Relaxed crystal structures

Sc2GaS (Cmcm), relaxed in r2SCAN:
{"group": "Cmcm", "cell": {"a": 3.886, "b": 20.443, "c": 3.769}, "sites": [["Sc", "4c", 0, 0.0678, 0.25], ["Sc", "4c", 0, 0.3172, 0.25], ["Ga", "4c", 0, 0.4581, 0.25], ["S", "4c", 0, 0.1915, 0.25]]}

LaGaSe2 (Cmcm), relaxed in r2SCAN:
{"group": "Cmcm", "cell": {"a": 4.183, "b": 24.999, "c": 4.229}, "sites": [["La", "4c", 0, 0.3264, 0.25], ["Ga", "4c", 0, 0.0243, 0.25], ["Se", "4c", 0, 0.5832, 0.25], ["Se", "4c", 0, 0.2021, 0.25]]}
